Relaxed structures: BeHg3S2Se2

Biaxial strain was applied to BeHg3S2Se2 in the (001) plane. Positive strain is tensile. Indices refer to the conventional cell of the ordered crystal (Fmm2). The atoms and the rest of the lattice relaxed, so that the only stress is the imposed one.

BeHg3S2Se2 (Fmm2), relaxed in HSE06 (our DFT code):
{"group": "Fmm2", "cell": {"a": 8.142, "b": 8.238, "c": 11.439}, "sites": [["Be", "4a", 0, 0, 0.8898], ["Hg", "4a", 0, 0, 0.3675], ["Hg", "8b", 0.25, 0.25, 0.1178], ["S", "8d", 0.2188, 0, 0.9879], ["Se", "8c", 0, 0.2156, 0.7656]]}

BeHg3S2Se2 (Fmm2), relaxed in vdW-DF-cx (VASP):
{"group": "Fmm2", "cell": {"a": 8.128, "b": 8.249, "c": 11.42}, "sites": [["Be", "4a", 0, 0, 0.6085], ["Hg", "4a", 0, 0, 0.1341], ["Hg", "8b", 0.25, 0.25, 0.3826], ["S", "8d", 0.2197, 0, 0.5123], ["Se", "8c", 0, 0.2135, 0.7338]]}

BeHg3S2Se2 (Fmm2), relaxed in TM (VASP):
{"group": "Fmm2", "cell": {"a": 8.106, "b": 8.269, "c": 11.353}, "sites": [["Be", "4a", 0, 0, 0.6059], ["Hg", "4a", 0, 0, 0.1406], ["Hg", "8b", 0.25, 0.25, 0.3829], ["S", "8d", 0.2194, 0, 0.5117], ["Se", "8c", 0, 0.2114, 0.7322]]}

BeHg3S2Se2 (Fmm2), relaxed in r2SCANh (our DFT code):
{"group": "Fmm2", "cell": {"a": 8.128, "b": 8.242, "c": 11.408}, "sites": [["Be", "4a", 0, 0, 0.1094], ["Hg", "4a", 0, 0, 0.6339], ["Hg", "8b", 0.25, 0.25, 0.3825], ["S", "8d", 0.2192, 0, 0.0118], ["Se", "8c", 0, 0.2153, 0.2341]]}

BeHg3S2Se2 (Fmm2), -2% biaxial strain in the (001) plane, relaxed in HSE06 (our DFT code):
{"group": "Fmm2", "cell": {"a": 7.98, "b": 8.073, "c": 11.73}, "sites": [["Be", "4a", 0, 0, 0.8884], ["Hg", "4a", 0, 0, 0.3697], ["Hg", "8b", 0.25, 0.25, 0.1183], ["S", "8d", 0.2192, 0, 0.9874], ["Se", "8c", 0, 0.2152, 0.7653]]}

BeHg3S2Se2 (Fmm2), -2% biaxial strain in the (001) plane, relaxed in PBEsol (our DFT code):
{"group": "Fmm2", "cell": {"a": 7.913, "b": 8.018, "c": 11.673}, "sites": [["Be", "4a", 0, 0, 0.6116], ["Hg", "4a", 0, 0, 0.1295], ["Hg", "8b", 0.25, 0.25, 0.3821], ["S", "8d", 0.2198, 0, 0.5127], ["Se", "8c", 0, 0.2146, 0.7347]]}

BeHg3S2Se2 (Fmm2), -2% biaxial strain in the (001) plane, relaxed in r2SCAN (our DFT code):
{"group": "Fmm2", "cell": {"a": 7.988, "b": 8.099, "c": 11.737}, "sites": [["Be", "4a", 0, 0, 0.8895], ["Hg", "4a", 0, 0, 0.3679], ["Hg", "8b", 0.25, 0.25, 0.1179], ["S", "8d", 0.2193, 0, 0.9875], ["Se", "8c", 0, 0.2142, 0.7658]]}

BeHg3S2Se2 (Fmm2), -2% biaxial strain in the (001) plane, relaxed in vdW-DF-cx (VASP):
{"group": "Fmm2", "cell": {"a": 7.965, "b": 8.084, "c": 11.74}, "sites": [["Be", "4a", 0, 0, 0.3905], ["Hg", "4a", 0, 0, 0.8675], ["Hg", "8b", 0.25, 0.25, 0.1179], ["S", "8d", 0.2202, 0, 0.4874], ["Se", "8c", 0, 0.2129, 0.2658]]}

BeHg3S2Se2 (Fmm2), -2% biaxial strain in the (001) plane, relaxed in TM (VASP):
{"group": "Fmm2", "cell": {"a": 7.944, "b": 8.103, "c": 11.683}, "sites": [["Be", "4a", 0, 0, 0.1075], ["Hg", "4a", 0, 0, 0.6381], ["Hg", "8b", 0.25, 0.25, 0.3823], ["S", "8d", 0.2201, 0, 0.0122], ["Se", "8c", 0, 0.2107, 0.2327]]}

BeHg3S2Se2 (Fmm2), -2% biaxial strain in the (001) plane, relaxed in r2SCANh (our DFT code):
{"group": "Fmm2", "cell": {"a": 7.965, "b": 8.077, "c": 11.712}, "sites": [["Be", "4a", 0, 0, 0.389], ["Hg", "4a", 0, 0, 0.8686], ["Hg", "8b", 0.25, 0.25, 0.118], ["S", "8d", 0.2195, 0, 0.4877], ["Se", "8c", 0, 0.2149, 0.2655]]}

BeHg3S2Se2 (Fmm2), -1% biaxial strain in the (001) plane, relaxed in HSE06 (our DFT code):
{"group": "Fmm2", "cell": {"a": 8.062, "b": 8.155, "c": 11.585}, "sites": [["Be", "4a", 0, 0, 0.6109], ["Hg", "4a", 0, 0, 0.1313], ["Hg", "8b", 0.25, 0.25, 0.382], ["S", "8d", 0.219, 0, 0.5124], ["Se", "8c", 0, 0.2154, 0.7346]]}

BeHg3S2Se2 (Fmm2), -1% biaxial strain in the (001) plane, relaxed in PBEsol (our DFT code):
{"group": "Fmm2", "cell": {"a": 7.994, "b": 8.1, "c": 11.52}, "sites": [["Be", "4a", 0, 0, 0.611], ["Hg", "4a", 0, 0, 0.1304], ["Hg", "8b", 0.25, 0.25, 0.3824], ["S", "8d", 0.2197, 0, 0.5125], ["Se", "8c", 0, 0.2148, 0.7345]]}

BeHg3S2Se2 (Fmm2), -1% biaxial strain in the (001) plane, relaxed in r2SCAN (our DFT code):
{"group": "Fmm2", "cell": {"a": 8.07, "b": 8.182, "c": 11.585}, "sites": [["Be", "4a", 0, 0, 0.3903], ["Hg", "4a", 0, 0, 0.8667], ["Hg", "8b", 0.25, 0.25, 0.1177], ["S", "8d", 0.2191, 0, 0.4878], ["Se", "8c", 0, 0.2143, 0.266]]}

BeHg3S2Se2 (Fmm2), -1% biaxial strain in the (001) plane, relaxed in vdW-DF-cx (VASP):
{"group": "Fmm2", "cell": {"a": 8.046, "b": 8.166, "c": 11.581}, "sites": [["Be", "4a", 0, 0, 0.6089], ["Hg", "4a", 0, 0, 0.1334], ["Hg", "8b", 0.25, 0.25, 0.3824], ["S", "8d", 0.22, 0, 0.5125], ["Se", "8c", 0, 0.2131, 0.734]]}

BeHg3S2Se2 (Fmm2), -1% biaxial strain in the (001) plane, relaxed in TM (VASP):
{"group": "Fmm2", "cell": {"a": 8.025, "b": 8.186, "c": 11.52}, "sites": [["Be", "4a", 0, 0, 0.3933], ["Hg", "4a", 0, 0, 0.8606], ["Hg", "8b", 0.25, 0.25, 0.1174], ["S", "8d", 0.2198, 0, 0.4881], ["Se", "8c", 0, 0.211, 0.2675]]}

BeHg3S2Se2 (Fmm2), -1% biaxial strain in the (001) plane, relaxed in r2SCANh (our DFT code):
{"group": "Fmm2", "cell": {"a": 8.046, "b": 8.16, "c": 11.561}, "sites": [["Be", "4a", 0, 0, 0.6103], ["Hg", "4a", 0, 0, 0.1326], ["Hg", "8b", 0.25, 0.25, 0.3822], ["S", "8d", 0.2194, 0, 0.5121], ["Se", "8c", 0, 0.2151, 0.7343]]}

BeHg3S2Se2 (Fmm2), +1% biaxial strain in the (001) plane, relaxed in HSE06 (our DFT code):
{"group": "Fmm2", "cell": {"a": 8.225, "b": 8.32, "c": 11.291}, "sites": [["Be", "4a", 0, 0, 0.8907], ["Hg", "4a", 0, 0, 0.3662], ["Hg", "8b", 0.25, 0.25, 0.1176], ["S", "8d", 0.2185, 0, 0.9881], ["Se", "8c", 0, 0.2159, 0.7658]]}

BeHg3S2Se2 (Fmm2), +1% biaxial strain in the (001) plane, relaxed in PBEsol (our DFT code):
{"group": "Fmm2", "cell": {"a": 8.155, "b": 8.263, "c": 11.21}, "sites": [["Be", "4a", 0, 0, 0.1098], ["Hg", "4a", 0, 0, 0.632], ["Hg", "8b", 0.25, 0.25, 0.3828], ["S", "8d", 0.2193, 0, 0.0121], ["Se", "8c", 0, 0.2154, 0.2341]]}

BeHg3S2Se2 (Fmm2), +1% biaxial strain in the (001) plane, relaxed in r2SCAN (our DFT code):
{"group": "Fmm2", "cell": {"a": 8.233, "b": 8.347, "c": 11.274}, "sites": [["Be", "4a", 0, 0, 0.6079], ["Hg", "4a", 0, 0, 0.1361], ["Hg", "8b", 0.25, 0.25, 0.3829], ["S", "8d", 0.2185, 0, 0.5116], ["Se", "8c", 0, 0.2148, 0.7335]]}

BeHg3S2Se2 (Fmm2), +1% biaxial strain in the (001) plane, relaxed in vdW-DF-cx (VASP):
{"group": "Fmm2", "cell": {"a": 8.208, "b": 8.331, "c": 11.256}, "sites": [["Be", "4a", 0, 0, 0.6077], ["Hg", "4a", 0, 0, 0.1351], ["Hg", "8b", 0.25, 0.25, 0.3829], ["S", "8d", 0.2194, 0, 0.5121], ["Se", "8c", 0, 0.2139, 0.7336]]}

BeHg3S2Se2 (Fmm2), +1% biaxial strain in the (001) plane, relaxed in TM (VASP):
{"group": "Fmm2", "cell": {"a": 8.187, "b": 8.351, "c": 11.183}, "sites": [["Be", "4a", 0, 0, 0.6052], ["Hg", "4a", 0, 0, 0.1417], ["Hg", "8b", 0.25, 0.25, 0.3833], ["S", "8d", 0.219, 0, 0.5114], ["Se", "8c", 0, 0.2119, 0.7319]]}

BeHg3S2Se2 (Fmm2), +1% biaxial strain in the (001) plane, relaxed in r2SCANh (our DFT code):
{"group": "Fmm2", "cell": {"a": 8.209, "b": 8.325, "c": 11.253}, "sites": [["Be", "4a", 0, 0, 0.6085], ["Hg", "4a", 0, 0, 0.1353], ["Hg", "8b", 0.25, 0.25, 0.3827], ["S", "8d", 0.2189, 0, 0.5115], ["Se", "8c", 0, 0.2156, 0.7338]]}

BeHg3S2Se2 (Fmm2), +2% biaxial strain in the (001) plane, relaxed in HSE06 (our DFT code):
{"group": "Fmm2", "cell": {"a": 8.306, "b": 8.402, "c": 11.141}, "sites": [["Be", "4a", 0, 0, 0.6084], ["Hg", "4a", 0, 0, 0.1352], ["Hg", "8b", 0.25, 0.25, 0.3827], ["S", "8d", 0.2181, 0, 0.5116], ["Se", "8c", 0, 0.2162, 0.7339]]}

BeHg3S2Se2 (Fmm2), +2% biaxial strain in the (001) plane, relaxed in PBEsol (our DFT code):
{"group": "Fmm2", "cell": {"a": 8.236, "b": 8.345, "c": 11.051}, "sites": [["Be", "4a", 0, 0, 0.6092], ["Hg", "4a", 0, 0, 0.1329], ["Hg", "8b", 0.25, 0.25, 0.3831], ["S", "8d", 0.219, 0, 0.512], ["Se", "8c", 0, 0.2158, 0.7339]]}

BeHg3S2Se2 (Fmm2), +2% biaxial strain in the (001) plane, relaxed in r2SCAN (our DFT code):
{"group": "Fmm2", "cell": {"a": 8.314, "b": 8.43, "c": 11.115}, "sites": [["Be", "4a", 0, 0, 0.6069], ["Hg", "4a", 0, 0, 0.1377], ["Hg", "8b", 0.25, 0.25, 0.3832], ["S", "8d", 0.2181, 0, 0.5113], ["Se", "8c", 0, 0.2152, 0.7332]]}

BeHg3S2Se2 (Fmm2), +2% biaxial strain in the (001) plane, relaxed in vdW-DF-cx (VASP):
{"group": "Fmm2", "cell": {"a": 8.29, "b": 8.414, "c": 11.09}, "sites": [["Be", "4a", 0, 0, 0.6071], ["Hg", "4a", 0, 0, 0.1361], ["Hg", "8b", 0.25, 0.25, 0.3832], ["S", "8d", 0.2191, 0, 0.5119], ["Se", "8c", 0, 0.2143, 0.7334]]}

BeHg3S2Se2 (Fmm2), +2% biaxial strain in the (001) plane, relaxed in TM (VASP):
{"group": "Fmm2", "cell": {"a": 8.268, "b": 8.434, "c": 11.01}, "sites": [["Be", "4a", 0, 0, 0.8955], ["Hg", "4a", 0, 0, 0.3572], ["Hg", "8b", 0.25, 0.25, 0.1164], ["S", "8d", 0.2185, 0, 0.9889], ["Se", "8c", 0, 0.2126, 0.7684]]}

BeHg3S2Se2 (Fmm2), +2% biaxial strain in the (001) plane, relaxed in r2SCANh (our DFT code):
{"group": "Fmm2", "cell": {"a": 8.29, "b": 8.407, "c": 11.096}, "sites": [["Be", "4a", 0, 0, 0.6076], ["Hg", "4a", 0, 0, 0.1368], ["Hg", "8b", 0.25, 0.25, 0.3831], ["S", "8d", 0.2185, 0, 0.5112], ["Se", "8c", 0, 0.2159, 0.7335]]}

BeHg3S2Se2 (Fmm2), +2% biaxial strain in the (001) plane, other dimensions held, relaxed in HSE06 (our DFT code):
{"group": "Fmm2", "cell": {"a": 8.306, "b": 8.402, "c": 11.439}, "sites": [["Be", "4a", 0, 0, 0.608], ["Hg", "4a", 0, 0, 0.1358], ["Hg", "8b", 0.25, 0.25, 0.3824], ["S", "8d", 0.2182, 0, 0.5114], ["Se", "8c", 0, 0.2163, 0.7342]]}

BeHg3S2Se2 (Fmm2), +2% biaxial strain in the (001) plane, other dimensions held, relaxed in PBEsol (our DFT code):
{"group": "Fmm2", "cell": {"a": 8.236, "b": 8.345, "c": 11.366}, "sites": [["Be", "4a", 0, 0, 0.6093], ["Hg", "4a", 0, 0, 0.133], ["Hg", "8b", 0.25, 0.25, 0.3828], ["S", "8d", 0.2191, 0, 0.5118], ["Se", "8c", 0, 0.2159, 0.7343]]}

BeHg3S2Se2 (Fmm2), +2% biaxial strain in the (001) plane, other dimensions held, relaxed in r2SCAN (our DFT code):
{"group": "Fmm2", "cell": {"a": 8.314, "b": 8.43, "c": 11.43}, "sites": [["Be", "4a", 0, 0, 0.6065], ["Hg", "4a", 0, 0, 0.1383], ["Hg", "8b", 0.25, 0.25, 0.3829], ["S", "8d", 0.2182, 0, 0.5111], ["Se", "8c", 0, 0.2152, 0.7335]]}

BeHg3S2Se2 (Fmm2), +2% biaxial strain in the (001) plane, other dimensions held, relaxed in vdW-DF-cx (VASP):
{"group": "Fmm2", "cell": {"a": 8.29, "b": 8.414, "c": 11.42}, "sites": [["Be", "4a", 0, 0, 0.6071], ["Hg", "4a", 0, 0, 0.1361], ["Hg", "8b", 0.25, 0.25, 0.3828], ["S", "8d", 0.2191, 0, 0.5118], ["Se", "8c", 0, 0.2145, 0.7338]]}

BeHg3S2Se2 (Fmm2), +2% biaxial strain in the (001) plane, other dimensions held, relaxed in TM (VASP):
{"group": "Fmm2", "cell": {"a": 8.268, "b": 8.434, "c": 11.353}, "sites": [["Be", "4a", 0, 0, 0.8956], ["Hg", "4a", 0, 0, 0.3569], ["Hg", "8b", 0.25, 0.25, 0.1167], ["S", "8d", 0.2184, 0, 0.989], ["Se", "8c", 0, 0.2125, 0.768]]}

BeHg3S2Se2 (Fmm2), +2% biaxial strain in the (001) plane, other dimensions held, relaxed in r2SCANh (our DFT code):
{"group": "Fmm2", "cell": {"a": 8.29, "b": 8.407, "c": 11.408}, "sites": [["Be", "4a", 0, 0, 0.6072], ["Hg", "4a", 0, 0, 0.1375], ["Hg", "8b", 0.25, 0.25, 0.3828], ["S", "8d", 0.2186, 0, 0.511], ["Se", "8c", 0, 0.216, 0.7339]]}
